Relaxed structures: Fm-3m NaF(100) on Fm-3m CdO(100)

1 cell of NaF(100) on 1 of CdO(100), with [01-1] along [011]; the film is strained by +3.5% and +3.5% in the plane and −1.1% along its normal. The learned potential PET-MAD placed the film on the substrate, for up to three pairs of terminations. DFT then relaxed up to 6 Å on each side of the interface, with the rest of the substrate held and the rest of the film rigid, and the same atoms of each slab alone.

The interface (10 Cd, 8 F, 8 Na and 10 O atoms), relaxed in r2SCAN+rVV10:
36
Lattice="3.3274 0 0 0 3.3274 0 0 0 53.76" pbc="T T F"
Cd 1.665 1.662 7.231
O 0 3.326 7.224
O 1.66 1.662 9.568
Cd 3.325 3.325 9.555
O 0 0 11.896
Cd 1.664 1.664 11.896
Cd 0 0 14.248
O 1.664 1.664 14.248
O 0 0 16.601
Cd 1.664 1.664 16.601
Cd 0 0 18.954
O 1.664 1.664 18.954
O 0 0 21.307
Cd 1.664 1.664 21.307
Cd 0 0 23.66
O 1.664 1.664 23.66
O 3.325 0.002 25.993
Cd 1.662 1.665 25.997
Cd 3.323 0.003 28.308
O 1.659 1.666 28.349
F 3.32 0.004 30.724
Na 1.655 1.667 30.678
Na 3.317 0.004 32.97
F 1.652 1.668 32.968
F 3.313 0.007 35.237
Na 1.648 1.672 35.227
Na 3.314 0.007 37.495
F 1.65 1.671 37.495
F 3.314 0.007 39.744
Na 1.65 1.671 39.744
Na 3.314 0.007 41.993
F 1.65 1.671 41.993
F 3.32 0.01 44.257
Na 1.656 1.674 44.26
Na 3.314 0.005 46.511
F 1.652 1.669 46.542

The strained slab of Fm-3m NaF(100) alone (8 F and 8 Na atoms), relaxed in r2SCAN+rVV10:
16
Lattice="3.3274 0 0 0 3.3274 0 0 0 30.24" pbc="T T F"
F 3.311 0.007 7.19
Na 1.646 1.671 7.218
Na 3.308 0.008 9.475
F 1.648 1.672 9.475
F 3.316 0.01 11.74
Na 1.653 1.672 11.74
Na 3.313 0.008 14.004
F 1.65 1.671 14.004
F 3.313 0.008 16.252
Na 1.65 1.671 16.252
Na 3.313 0.008 18.501
F 1.65 1.671 18.501
F 3.319 0.011 20.766
Na 1.656 1.675 20.769
Na 3.314 0.005 23.019
F 1.652 1.669 23.05
